Relaxed crystal structures

CsFeF4 (P4/mbm), relaxed in r2SCAN+U:
{"group": "P4/mbm", "cell": {"a": 5.505, "c": 6.581}, "sites": [["Fe", "2a", 0, 0, 0], ["Cs", "2c", 0, 0.5, 0.5], ["F", "4g", 0.2073, 0.7073, 0], ["F", "4e", 0, 0, 0.2862]]}

Rb2FeF4 (I4/mmm), relaxed in r2SCAN+U:
{"group": "I4/mmm", "cell": {"a": 4.243, "c": 13.522}, "sites": [["Fe", "2a", 0, 0, 0], ["Rb", "4e", 0, 0, 0.3567], ["F", "4c", 0, 0.5, 0], ["F", "4e", 0, 0, 0.1488]]}

Ba2FeF6 (I4/mmm), relaxed in r2SCAN+U:
{"group": "I4/mmm", "cell": {"a": 4.212, "c": 15.577}, "sites": [["Fe", "2a", 0, 0, 0], ["Ba", "4e", 0, 0, 0.3488], ["F", "4c", 0, 0.5, 0], ["F", "4e", 0, 0, 0.1251], ["F", "4d", 0, 0.5, 0.25]]}

K3Fe2F7 (I4/mmm), relaxed in r2SCAN+U:
{"group": "I4/mmm", "cell": {"a": 4.182, "c": 20.809}, "sites": [["K", "2b", 0, 0, 0.5], ["K", "4e", 0, 0, 0.3183], ["Fe", "4e", 0, 0, 0.0977], ["F", "2a", 0, 0, 0], ["F", "8g", 0, 0.5, 0.0951], ["F", "4e", 0, 0, 0.1934]]}

Cs3FeF5 (P4/mmm), relaxed in r2SCAN+U:
{"group": "P4/mmm", "cell": {"a": 4.334, "c": 10.166}, "sites": [["Fe", "1a", 0, 0, 0], ["F", "2f", 0, 0.5, 0], ["F", "2g", 0, 0, 0.1974], ["Cs", "2h", 0.5, 0.5, 0.2052], ["Cs", "1b", 0, 0, 0.5], ["F", "1d", 0.5, 0.5, 0.5]]}

Cs7Fe2F11 (I4/mmm), relaxed in r2SCAN+U:
{"group": "I4/mmm", "cell": {"a": 4.312, "c": 46.685}, "sites": [["Cs", "2b", 0, 0, 0.5], ["Cs", "4e", 0, 0, 0.41], ["Cs", "4e", 0, 0, 0.1539], ["Cs", "4e", 0, 0, 0.2817], ["Fe", "4e", 0, 0, 0.0447], ["F", "2a", 0, 0, 0], ["F", "8g", 0, 0.5, 0.0452], ["F", "4e", 0, 0, 0.0876], ["F", "4e", 0, 0, 0.3447], ["F", "4e", 0, 0, 0.2174]]}

Cs7Fe2F11 (Cmmm), relaxed in r2SCAN+U:
{"group": "Cmmm", "cell": {"a": 4.366, "b": 49.354, "c": 4.089}, "sites": [["Cs", "2a", 0, 0, 0], ["Cs", "4i", 0, 0.1222, 0], ["Cs", "4j", 0, 0.4391, 0.5], ["Cs", "4j", 0, 0.3167, 0.5], ["Fe", "4i", 0, 0.2269, 0], ["F", "2c", 0.5, 0, 0.5], ["F", "4i", 0, 0.0613, 0], ["F", "4i", 0, 0.1846, 0], ["F", "4i", 0, 0.2698, 0], ["F", "4j", 0, 0.2256, 0.5], ["F", "4j", 0, 0.3787, 0.5]]}

Cs5Rb2Fe2F11 (Cmmm), relaxed in r2SCAN+U:
{"group": "Cmmm", "cell": {"a": 4.312, "b": 48.596, "c": 4.064}, "sites": [["Cs", "2a", 0, 0, 0], ["Cs", "4i", 0, 0.1241, 0], ["Cs", "4j", 0, 0.4375, 0.5], ["Rb", "4j", 0, 0.3145, 0.5], ["Fe", "4i", 0, 0.2266, 0], ["F", "2c", 0.5, 0, 0.5], ["F", "4i", 0, 0.0619, 0], ["F", "4i", 0, 0.184, 0], ["F", "4i", 0, 0.2704, 0], ["F", "4j", 0, 0.2249, 0.5], ["F", "4j", 0, 0.3742, 0.5]]}

Rb7Fe2F11 (C2/m), relaxed in r2SCAN+U:
{"group": "C2/m", "cell": {"a": 8.228, "b": 8.039, "c": 23.447, "beta": 95.02}, "sites": [["Rb", "4i", 0.1903, 0, 0.761], ["Rb", "4i", 0.25, 0, 0.0001], ["Rb", "4i", 0.3094, 0, 0.2392], ["Rb", "8j", 0.0298, 0.2501, 0.1197], ["Rb", "8j", 0.0899, 0.2503, 0.361], ["Fe", "4i", 0.1383, 0, 0.5513], ["Fe", "4i", 0.362, 0, 0.4483], ["F", "4g", 0, 0.25, 0], ["F", "4i", 0.1216, 0, 0.4574], ["F", "4i", 0.16, 0, 0.6422], ["F", "4i", 0.2202, 0, 0.8805], ["F", "4i", 0.2798, 0, 0.1198], ["F", "4i", 0.3385, 0, 0.3588], ["F", "4i", 0.3936, 0, 0.5433], ["F", "8j", 0.0596, 0.2502, 0.2395], ["F", "8j", 0.1391, 0.243, 0.555]]}
